Relaxed surfaces of FeRu3Te4Zr4 (I-42m)

Miller indices refer to the conventional cell with roughly a = 6.2 Å, c = 12.4 Å. A slab's termination, or an adsorbate's site, needn't be the most stable one. Unless it was free, the lattice is the bulk crystal's, which may come from another functional.

A (110) slab (3 Fe, 9 Ru, 12 Te and 12 Zr atoms), relaxed in r2SCAN+rVV10 with the first 12 atoms held:
36
Lattice="7.6165 0 0 -2.5387 7.1809 0 0 0 26.0474" pbc="T T F"
Te 3.78 2.713 11.897
Zr 1.285 4.477 11.929
Ru 3.808 0 11.951
Zr 6.363 0.887 11.973
Ru -1.269 3.59 11.951
Te -1.298 6.303 12.005
Fe 0 0 14.15
Zr 2.511 0.891 14.15
Te -0.003 2.629 14.15
Ru 2.539 3.59 14.15
Zr 5.075 4.517 14.15
Te 2.598 6.307 14.15
Te -1.36 6.348 7.335
Te 3.67 2.79 7.447
Zr 6.31 0.924 7.653
Ru -1.24 3.561 7.739
Zr 1.269 4.488 7.705
Ru 1.307 7.163 7.739
Zr 2.587 0.903 9.696
Fe 2.49 3.625 9.749
Zr 5.089 4.441 9.696
Ru 7.597 0.014 9.751
Te 0.091 2.683 9.79
Te 2.579 6.201 9.79
Te 3.809 2.692 16.35
Te -1.267 6.281 16.269
Ru 3.771 0.029 16.355
Zr 6.393 0.865 16.373
Ru 6.307 3.616 16.355
Zr 1.322 4.451 16.42
Fe 2.544 3.587 18.316
Zr 2.487 0.977 18.447
Zr 4.985 4.511 18.447
Ru -2.534 7.178 18.36
Te -0.023 2.803 18.725
Te 2.427 6.268 18.725

A (102) slab (5 Fe, 15 Ru, 20 Te and 20 Zr atoms), relaxed in r2SCAN+rVV10:
60
Lattice="6.2189 0 0 0 17.5895 0 0 0 23.8976" pbc="T T F"
Te 1.442 4.426 7.318
Te 1.489 8.902 7.389
Te 1.492 13.088 7.391
Te 1.409 17.56 7.44
Zr 4.622 4.424 7.638
Ru 3.162 2.21 7.7
Ru 3.138 6.64 7.737
Zr 4.598 8.879 7.67
Zr 4.6 13.103 7.661
Ru 3.153 15.336 7.736
Zr 4.666 17.569 7.686
Fe 3.13 10.994 7.83
Zr 1.602 2.175 9.651
Te 4.759 2.152 9.748
Ru 6.197 4.404 9.725
Zr 1.633 6.613 9.726
Zr 1.636 10.997 9.726
Zr 1.599 15.394 9.689
Fe 6.159 17.58 9.71
Te 4.687 6.614 9.824
Ru 6.196 8.802 9.763
Te 4.684 10.995 9.8
Ru 6.194 13.187 9.766
Te 4.751 15.417 9.772
Te 1.52 0 11.864
Ru 3.122 2.198 11.896
Zr 4.662 4.424 11.924
Te 1.613 4.454 11.927
Fe 3.146 6.596 11.949
Ru 3.12 15.391 11.949
Zr 4.675 17.582 11.896
Te 1.613 8.738 11.971
Zr 4.662 8.768 11.974
Ru 3.122 10.995 12.001
Te 1.52 13.192 12.034
Zr 4.675 13.2 12.001
Ru 6.194 0.005 14.132
Te 4.684 2.197 14.097
Ru 6.196 4.39 14.134
Te 4.687 6.578 14.074
Te 4.759 11.04 14.149
Te 4.751 15.365 14.125
Zr 1.636 2.195 14.172
Zr 1.633 6.58 14.172
Ru 6.197 8.788 14.173
Zr 1.602 11.018 14.246
Fe 6.159 13.202 14.187
Zr 1.599 15.388 14.209
Fe 3.13 2.198 16.068
Zr 4.6 0.089 16.237
Zr 4.598 4.313 16.228
Ru 3.138 6.552 16.16
Ru 3.162 10.982 16.197
Zr 4.666 13.213 16.212
Ru 3.153 15.446 16.162
Zr 4.622 8.769 16.259
Te 1.492 0.104 16.506
Te 1.489 4.29 16.509
Te 1.409 13.221 16.457
Te 1.442 8.766 16.579

A (112) slab (3 Fe, 9 Ru, 12 Te and 12 Zr atoms), relaxed in r2SCAN+rVV10 with the first 12 atoms held:
36
Lattice="7.6165 0 0 0 8.7949 0 0 0 24.069" pbc="T T F"
Te 2.542 4.397 11.09
Te 2.479 0 11.178
Te 6.375 2.145 11.174
Te 6.375 6.65 11.174
Fe 0 0 12.052
Ru 3.808 2.199 12.052
Ru 0 4.397 12.052
Ru 3.808 6.596 12.052
Zr 5.106 0 12.943
Zr 1.254 2.177 12.939
Zr 1.254 6.618 12.939
Zr 5.081 4.397 12.979
Te 5.08 0 7.636
Te 1.312 2.28 7.671
Te 4.987 4.397 7.675
Te 1.312 6.515 7.671
Ru 2.519 0 8.485
Ru 6.355 2.204 8.49
Fe 2.541 4.397 8.513
Ru 6.355 6.591 8.49
Zr 3.798 2.21 9.342
Zr 0.012 4.397 9.347
Zr 3.798 6.585 9.342
Zr 0.006 0 9.356
Te 7.606 0 14.725
Te 3.833 2.251 14.772
Te 7.573 4.397 14.784
Te 3.833 6.544 14.772
Ru 5.056 0 15.618
Ru 1.28 2.204 15.616
Fe 5.08 4.397 15.586
Ru 1.28 6.591 15.616
Zr 2.535 0 16.51
Zr 6.301 2.277 16.495
Zr 2.63 4.397 16.513
Zr 6.301 6.518 16.495

A (111) slab (5 Fe, 15 Ru, 20 Te and 20 Zr atoms), relaxed in r2SCAN+rVV10 with the first 20 atoms held:
60
Lattice="8.7949 0 0 -4.3974 13.192 0 0 0 25.4207" pbc="T T F"
Fe 0 7.329 11.19
Ru 4.397 7.329 11.19
Te 4.397 2.184 11.646
Te 0 2.148 11.747
Zr -2.177 8.777 11.702
Zr 2.177 8.777 11.702
Ru 2.199 3.664 12.226
Ru 6.596 3.664 12.226
Zr 0 5.156 12.73
Zr 4.397 5.141 12.772
Te -2.252 11.759 12.756
Te 2.252 11.759 12.756
Fe 0 0 13.263
Ru 4.397 0 13.263
Te 0 8.047 13.719
Zr 2.177 1.448 13.775
Zr 6.618 1.448 13.775
Te 4.397 8.011 13.82
Ru -2.199 9.528 14.299
Ru 2.199 9.528 14.299
Te 0 3.795 7.531
Te 4.397 3.663 7.627
Ru 2.209 5.168 8.268
Ru 6.586 5.168 8.268
Te 2.287 0.111 8.709
Te 6.508 0.111 8.709
Zr 4.397 6.617 8.676
Zr 0 6.655 8.759
Ru 0 1.47 9.138
Fe 4.397 1.497 9.161
Te 4.397 9.52 9.534
Zr 2.205 2.979 9.613
Zr 6.59 2.979 9.613
Te 0 9.46 9.623
Ru -2.195 11.031 10.176
Ru 2.195 11.031 10.176
Te 2.156 5.926 10.738
Te 6.639 5.926 10.738
Zr 0 12.449 10.663
Zr 4.397 12.457 10.659
Te 2.252 4.484 14.832
Te 6.543 4.484 14.832
Zr 0 11.037 14.88
Zr 4.397 11.045 14.853
Ru 0 5.866 15.319
Fe 4.397 5.863 15.291
Te 0 0.79 15.785
Te 4.397 0.796 15.844
Zr -2.249 7.33 15.89
Zr 2.249 7.33 15.89
Ru 2.195 2.259 16.315
Ru 6.6 2.259 16.315
Zr 4.397 3.816 16.841
Zr 0 3.711 16.872
Te -2.123 10.194 17.036
Te 2.123 10.194 17.036
Fe 0 11.892 17.187
Ru 4.397 11.854 17.238
Zr -2.132 13.186 17.767
Zr 2.132 13.186 17.767

A (001) slab (2 Fe, 6 Ru, 8 Te and 8 Zr atoms), relaxed in r2SCAN+rVV10:
24
Lattice="6.2189 0 0 0 6.2189 0 0 0 27.4375" pbc="T T F"
Ru 0 3.109 7.881
Te 4.583 1.386 9
Te 1.636 4.833 9
Zr 1.436 1.599 9.144
Zr 4.783 4.619 9.144
Ru 3.109 3.109 10.625
Fe 0 0 10.651
Zr 4.68 1.54 12.107
Zr 1.539 4.679 12.107
Te 1.524 1.517 12.164
Te 4.695 4.702 12.164
Ru 3.109 0 13.719
Ru 0 3.109 13.719
Zr 1.57 1.569 15.33
Te 4.633 1.592 15.274
Te 1.585 4.627 15.274
Zr 4.649 4.65 15.33
Ru 0 0 16.812
Fe 3.109 3.109 16.786
Zr 4.545 1.51 18.294
Zr 1.674 4.709 18.294
Te 1.474 1.724 18.437
Te 4.745 4.495 18.437
Ru 3.109 0 19.557

A (111) slab (5 Fe, 15 Ru, 20 Te and 20 Zr atoms), relaxed in r2SCAN+rVV10 with the first 24 atoms held:
60
Lattice="8.7949 0 0 -4.3974 13.192 0 0 0 24.8857" pbc="T T F"
Ru 0 5.863 10.609
Fe 4.397 5.863 10.609
Te 0 0.718 11.065
Zr -2.221 7.311 11.121
Zr 2.221 7.311 11.121
Te 4.397 0.682 11.167
Ru 2.199 2.199 11.646
Ru 6.596 2.199 11.646
Zr 4.397 3.69 12.15
Zr 0 3.675 12.191
Te -2.145 10.293 12.176
Te 2.145 10.293 12.176
Fe 0 11.726 12.682
Ru 4.397 11.726 12.682
Te 4.397 6.581 13.138
Te 0 6.545 13.24
Zr -2.177 13.174 13.194
Zr 2.177 13.174 13.194
Ru -2.199 8.062 13.719
Ru 2.199 8.062 13.719
Te 2.145 2.964 14.249
Te 6.65 2.964 14.249
Zr 0 9.553 14.223
Zr 4.397 9.538 14.264
Ru 2.212 3.802 7.677
Ru 6.583 3.802 7.677
Te -2.296 11.887 8.089
Te 2.296 11.887 8.089
Zr 0 5.021 8.174
Zr 4.397 5.137 8.253
Ru 0 13.165 8.644
Fe 4.397 13.167 8.683
Te 0 8.015 8.902
Zr 2.155 1.538 9.043
Zr 6.64 1.538 9.043
Te 4.397 7.978 9.002
Ru -2.196 9.55 9.602
Ru 2.196 9.55 9.602
Zr 0 11.005 10.08
Zr 4.397 10.98 10.084
Te 2.249 4.447 10.196
Te 6.546 4.447 10.196
Fe 0 4.337 14.675
Ru 4.397 4.359 14.676
Te 0 12.5 15.203
Te 4.397 12.488 15.262
Zr 2.194 5.859 15.407
Zr 6.6 5.859 15.407
Ru 2.198 0.75 15.741
Ru 6.596 0.75 15.741
Zr 4.397 2.228 16.32
Zr 0 2.274 16.291
Te -2.274 8.773 16.417
Te 2.274 8.773 16.417
Ru 0 10.375 16.628
Fe 4.397 10.406 16.584
Te 0 5.052 17.211
Zr -2.26 11.703 17.196
Zr 2.26 11.703 17.196
Te 4.397 5.035 17.325

A (102) slab (8 Fe, 24 Ru, 32 Te and 32 Zr atoms), relaxed in r2SCAN+rVV10 with the first 26 atoms held:
96
Lattice="6.2189 0 0 0 17.5895 0 0 0 30.4936" pbc="T T F"
Te 1.517 13.19 12
Ru 0 0 14.147
Ru 0 4.397 14.147
Zr 1.57 6.593 14.123
Te 4.626 6.598 14.096
Ru 0 8.795 14.147
Te 4.702 11.045 14.145
Fe 0 13.192 14.147
Te 4.702 15.339 14.15
Zr 1.539 15.366 14.145
Zr 1.57 2.201 14.172
Te 4.626 2.196 14.199
Zr 1.539 11.018 14.15
Zr 4.649 0.024 16.349
Te 1.593 0.051 16.344
Fe 3.109 2.199 16.346
Te 1.593 4.346 16.349
Zr 4.649 4.373 16.344
Ru 3.109 6.596 16.346
Ru 3.109 10.993 16.346
Te 1.517 13.195 16.295
Zr 4.68 13.19 16.322
Ru 3.109 15.391 16.346
Te 1.517 8.792 16.398
Zr 4.68 8.797 16.371
Te 4.626 2.201 18.493
Te 1.412 4.414 7.328
Te 1.468 8.893 7.371
Te 1.475 13.098 7.374
Te 1.381 17.572 7.452
Zr 4.58 13.116 7.647
Ru 3.135 2.207 7.723
Zr 4.596 4.414 7.652
Ru 3.115 6.63 7.733
Zr 4.574 8.868 7.655
Ru 3.135 15.346 7.733
Zr 4.642 17.58 7.699
Fe 3.112 10.995 7.806
Zr 1.58 2.173 9.68
Ru 6.172 4.398 9.744
Zr 1.608 6.603 9.721
Ru 6.175 8.795 9.746
Zr 1.621 10.995 9.694
Ru 6.18 13.192 9.75
Zr 1.582 15.404 9.687
Fe 6.142 17.588 9.734
Te 4.731 2.153 9.779
Te 4.661 6.606 9.825
Te 4.669 10.996 9.774
Te 4.734 15.424 9.775
Te 1.505 0.001 11.881
Ru 3.105 2.198 11.948
Te 1.589 4.451 11.934
Te 1.594 8.74 11.942
Ru 3.107 15.389 11.95
Zr 4.661 17.586 11.924
Zr 4.641 4.422 11.95
Fe 3.117 6.597 11.95
Zr 4.647 8.767 11.954
Ru 3.11 10.993 11.973
Zr 4.679 13.198 11.981
Ru 6.217 0.002 18.544
Zr 1.569 2.192 18.512
Ru 0 4.397 18.521
Zr 1.538 6.623 18.539
Fe 0.008 8.794 18.543
Zr 1.531 10.969 18.543
Ru 6.215 13.192 18.546
Te 4.703 6.651 18.552
Te 4.699 10.94 18.56
Zr 1.551 15.395 18.57
Te 4.614 15.39 18.613
Ru 3.071 2.199 20.744
Te 1.56 4.395 20.72
Ru 3.065 6.595 20.747
Te 1.552 8.785 20.669
Ru 3.063 10.993 20.75
Te 1.622 13.238 20.714
Te 1.625 17.556 20.719
Zr 4.73 4.396 20.799
Zr 4.717 8.787 20.772
Zr 4.69 13.217 20.814
Fe 3.033 15.393 20.76
Zr 4.692 17.577 20.806
Fe 0.002 4.396 22.688
Ru 0.026 0.044 22.761
Zr 1.471 2.275 22.847
Zr 1.465 6.523 22.838
Ru 0.005 8.761 22.76
Zr 1.486 10.977 22.842
Ru 0.026 13.184 22.771
Zr 1.533 15.4 22.794
Te 4.49 15.409 23.041
Te 4.584 2.292 23.12
Te 4.577 6.498 23.122
Te 4.521 10.977 23.166
